Relaxed structures: P4/nmm TaMoN(001) on I-42d MgGeP2(110)

9 cells of TaMoN(001) on 2 of MgGeP2(110), with [120] along [1-11]; the film is strained by +4.9% and −3.5% in the plane and −0.4% along its normal. The learned potential PET-MAD placed the film on the substrate, for up to three pairs of terminations. DFT then relaxed up to 6 Å on each side of the interface, with the rest of the substrate held and the rest of the film rigid, and the same atoms of each slab alone.

The interface (18 Ge, 18 Mg, 36 Mo, 36 N, 36 P and 36 Ta atoms), relaxed in r2SCAN+rVV10:
180
Lattice="6.6733 0 0 3.221 12.8923 0 0 0 46.08" pbc="T T F"
P 4.838 3.839 6.733
P 3.112 10.285 6.733
P 2.571 0.843 7.105
P 7.518 7.289 7.105
Mg 5.187 6.226 7.409
Mg 3.461 12.672 7.409
Ge 2.943 3.086 7.536
Ge 7.89 9.532 7.536
Mg 5.795 3.228 9.043
P 1.49 4.101 8.989
Mg 4.069 9.674 9.043
P 6.437 10.548 8.989
Ge 1.638 6.43 9.121
Ge 6.585 12.876 9.121
P 5.569 0.72 9.306
P 3.842 7.166 9.306
P 2.239 0.699 11.049
P 7.186 7.145 11.049
Mg 2.468 3.22 11.192
Ge 4.971 6.443 11.203
Mg 7.415 9.666 11.192
Ge 3.245 12.889 11.203
P 4.855 4.115 11.274
P 3.129 10.561 11.274
P 5.698 0.903 13.094
P 3.972 7.349 13.094
Mg 3.337 0 13.217
Ge 5.81 3.223 13.217
Mg 1.611 6.446 13.217
Ge 4.084 9.669 13.217
P 1.349 3.932 13.339
P 6.296 10.378 13.339
P 4.686 3.932 15.126
P 2.96 10.378 15.126
Mg 0 0 15.248
Ge 2.474 3.223 15.248
Mg 4.947 6.446 15.248
Ge 7.421 9.669 15.248
P 2.361 0.903 15.371
P 7.309 7.349 15.371
P 1.498 4.126 17.157
P 6.445 10.572 17.157
Ge 3.337 0 17.28
Mg 5.81 3.223 17.28
Ge 1.611 6.446 17.28
Mg 4.084 9.669 17.28
P 5.549 0.709 17.402
P 3.823 7.155 17.402
P 2.261 0.698 19.209
P 7.122 7.116 19.179
Ge 0.039 0.027 19.32
Mg 2.349 3.212 19.331
Ge 4.924 6.326 19.278
Mg 7.502 9.634 19.281
P 4.726 4.014 19.451
P 3.186 10.583 19.483
P 3.942 7.273 21.134
P 5.837 0.867 21.335
Ge 4.297 9.526 21.26
Mg 6.773 12.824 21.271
P 1.13 3.941 21.406
Mg 8.185 6.417 21.367
Ge 5.616 3.266 21.49
P 6.473 10.33 21.47
Mg 3.943 12.404 22.85
P 4.239 4.129 23.284
P 3.306 9.956 23.296
Ge 1.977 3.11 23.377
Mg 4.776 6.622 23.407
Ge 7.645 9.606 23.403
P 2.787 0.885 23.476
P 7.335 7.235 23.589
N 4.215 6.847 25.602
N 5.388 2.475 25.811
N 6.815 5.315 25.801
N 5.68 9.734 25.795
N 1.251 1.092 25.904
N 2.783 3.978 25.864
Ta 4.779 4.51 25.909
Ta 2.096 6.244 25.891
N 8.332 8.361 25.918
N 3.068 11.171 25.889
N 7.166 12.502 25.851
Ta 3.322 1.684 25.966
Ta 0.843 3.249 25.959
Ta 6.291 7.529 25.983
Ta 3.702 9.058 25.951
Ta 7.663 10.382 26.026
Ta 5.118 11.936 26.034
Ta 5.915 0.403 26.156
Mo 4.222 6.817 27.834
Mo 6.831 5.384 27.923
Mo 5.672 9.687 27.944
Mo 1.314 1.097 27.997
Mo 5.373 2.536 27.958
Mo 2.777 3.97 27.954
Mo 8.307 8.255 27.985
Mo 3.079 11.111 27.986
Mo 7.131 12.546 27.982
Mo 5.952 0.376 29.418
Mo 3.35 1.821 29.423
Mo 7.402 3.244 29.409
Mo 4.808 4.696 29.39
Mo 2.203 6.094 29.395
Mo 6.248 7.528 29.392
Mo 3.654 8.946 29.404
Mo 7.715 10.4 29.418
Mo 5.105 11.819 29.425
Ta 1.312 1.09 31.255
Ta 5.378 2.522 31.255
Ta 2.769 3.955 31.255
Ta 6.835 5.388 31.255
Ta 4.227 6.82 31.255
Ta 8.292 8.252 31.255
Ta 5.684 9.685 31.255
Ta 3.076 11.117 31.255
Ta 7.141 12.55 31.255
N 5.953 0.372 31.588
N 3.345 1.805 31.588
N 7.41 3.237 31.588
N 4.802 4.67 31.588
N 2.194 6.102 31.588
N 6.259 7.535 31.588
N 3.651 8.967 31.588
N 7.716 10.4 31.588
N 5.108 11.832 31.588
N 1.312 1.09 33.493
N 5.377 2.522 33.493
N 2.769 3.955 33.493
N 6.835 5.387 33.493
N 4.226 6.82 33.493
N 8.292 8.252 33.493
N 5.684 9.685 33.493
N 3.076 11.117 33.493
N 7.141 12.55 33.493
Ta 5.953 0.374 33.826
Ta 3.345 1.806 33.826
Ta 7.41 3.239 33.826
Ta 4.802 4.671 33.826
Ta 2.194 6.104 33.826
Ta 6.26 7.536 33.826
Ta 3.652 8.969 33.826
Ta 7.717 10.401 33.826
Ta 5.109 11.834 33.826
Mo 1.307 1.084 35.662
Mo 5.372 2.517 35.662
Mo 2.765 3.949 35.662
Mo 6.83 5.382 35.662
Mo 4.222 6.814 35.662
Mo 8.287 8.247 35.662
Mo 5.679 9.679 35.662
Mo 3.071 11.111 35.662
Mo 7.136 12.544 35.662
Mo 5.95 0.368 37.14
Mo 3.342 1.8 37.14
Mo 7.407 3.233 37.14
Mo 4.799 4.665 37.14
Mo 2.191 6.098 37.14
Mo 6.257 7.53 37.14
Mo 3.649 8.963 37.14
Mo 7.714 10.395 37.14
Mo 5.106 11.828 37.14
Ta 1.308 1.085 38.962
Ta 5.374 2.517 38.962
Ta 2.766 3.95 38.962
Ta 6.831 5.382 38.962
Ta 4.223 6.814 38.962
Ta 8.288 8.247 38.962
Ta 5.68 9.679 38.962
Ta 3.072 11.112 38.962
Ta 7.137 12.544 38.962
N 5.949 0.366 39.321
N 3.341 1.799 39.321
N 7.406 3.231 39.321
N 4.798 4.664 39.321
N 2.19 6.096 39.321
N 6.255 7.529 39.321
N 3.647 8.961 39.321
N 7.712 10.394 39.321
N 5.104 11.826 39.321

The strained slab of P4/nmm TaMoN(001) alone (36 Mo, 36 N and 36 Ta atoms), relaxed in r2SCAN+rVV10:
108
Lattice="6.6733 0 0 3.221 12.8923 0 0 0 26.88" pbc="T T F"
N 1.352 1 6.646
N 5.417 2.433 6.646
N 2.809 3.865 6.646
N 6.875 5.298 6.646
N 4.267 6.73 6.646
N 8.332 8.163 6.646
N 5.724 9.595 6.646
N 3.116 11.027 6.646
N 7.181 12.46 6.646
Ta 5.993 0.286 7.023
Ta 3.385 1.718 7.023
Ta 7.45 3.151 7.023
Ta 4.842 4.582 7.023
Ta 2.234 6.015 7.023
Ta 6.299 7.447 7.023
Ta 3.692 8.88 7.023
Ta 7.757 10.312 7.023
Ta 5.149 11.745 7.023
Mo 1.352 1 8.827
Mo 5.417 2.432 8.827
Mo 2.809 3.865 8.827
Mo 6.874 5.297 8.827
Mo 4.266 6.73 8.827
Mo 8.332 8.162 8.827
Mo 5.724 9.595 8.827
Mo 3.116 11.027 8.827
Mo 7.181 12.46 8.827
Mo 5.993 0.284 10.318
Mo 3.385 1.717 10.318
Mo 7.45 3.149 10.318
Mo 4.842 4.582 10.318
Mo 2.234 6.014 10.318
Mo 6.3 7.446 10.318
Mo 3.691 8.879 10.318
Mo 7.757 10.311 10.318
Mo 5.149 11.744 10.318
Ta 1.352 1.002 12.155
Ta 5.417 2.434 12.155
Ta 2.809 3.867 12.155
Ta 6.874 5.299 12.155
Ta 4.266 6.732 12.155
Ta 8.332 8.164 12.155
Ta 5.724 9.597 12.155
Ta 3.116 11.029 12.155
Ta 7.181 12.461 12.155
N 5.992 0.284 12.488
N 3.384 1.716 12.488
N 7.449 3.149 12.488
N 4.841 4.581 12.488
N 2.233 6.014 12.488
N 6.299 7.446 12.488
N 3.691 8.879 12.488
N 7.756 10.311 12.488
N 5.148 11.744 12.488
N 1.352 1.001 14.393
N 5.417 2.434 14.393
N 2.809 3.866 14.393
N 6.874 5.299 14.393
N 4.266 6.731 14.393
N 8.331 8.164 14.393
N 5.723 9.596 14.393
N 3.115 11.029 14.393
N 7.181 12.461 14.393
Ta 5.993 0.285 14.726
Ta 3.385 1.718 14.726
Ta 7.45 3.15 14.726
Ta 4.842 4.583 14.726
Ta 2.234 6.015 14.726
Ta 6.299 7.448 14.726
Ta 3.691 8.88 14.726
Ta 7.757 10.313 14.726
Ta 5.149 11.745 14.726
Mo 1.347 0.996 16.562
Mo 5.412 2.428 16.562
Mo 2.804 3.861 16.562
Mo 6.87 5.293 16.562
Mo 4.261 6.726 16.562
Mo 8.327 8.158 16.562
Mo 5.719 9.591 16.562
Mo 3.111 11.023 16.562
Mo 7.176 12.456 16.562
Mo 5.99 0.279 18.04
Mo 3.382 1.712 18.04
Mo 7.447 3.144 18.04
Mo 4.839 4.577 18.04
Mo 2.231 6.009 18.04
Mo 6.296 7.442 18.04
Mo 3.688 8.874 18.04
Mo 7.754 10.307 18.04
Mo 5.146 11.739 18.04
Ta 1.348 0.996 19.862
Ta 5.413 2.429 19.862
Ta 2.805 3.861 19.862
Ta 6.87 5.294 19.862
Ta 4.263 6.726 19.862
Ta 8.328 8.159 19.862
Ta 5.72 9.591 19.862
Ta 3.112 11.024 19.862
Ta 7.177 12.456 19.862
N 5.988 0.278 20.221
N 3.381 1.71 20.221
N 7.446 3.143 20.221
N 4.838 4.575 20.221
N 2.23 6.008 20.221
N 6.295 7.44 20.221
N 3.687 8.873 20.221
N 7.752 10.305 20.221
N 5.144 11.738 20.221
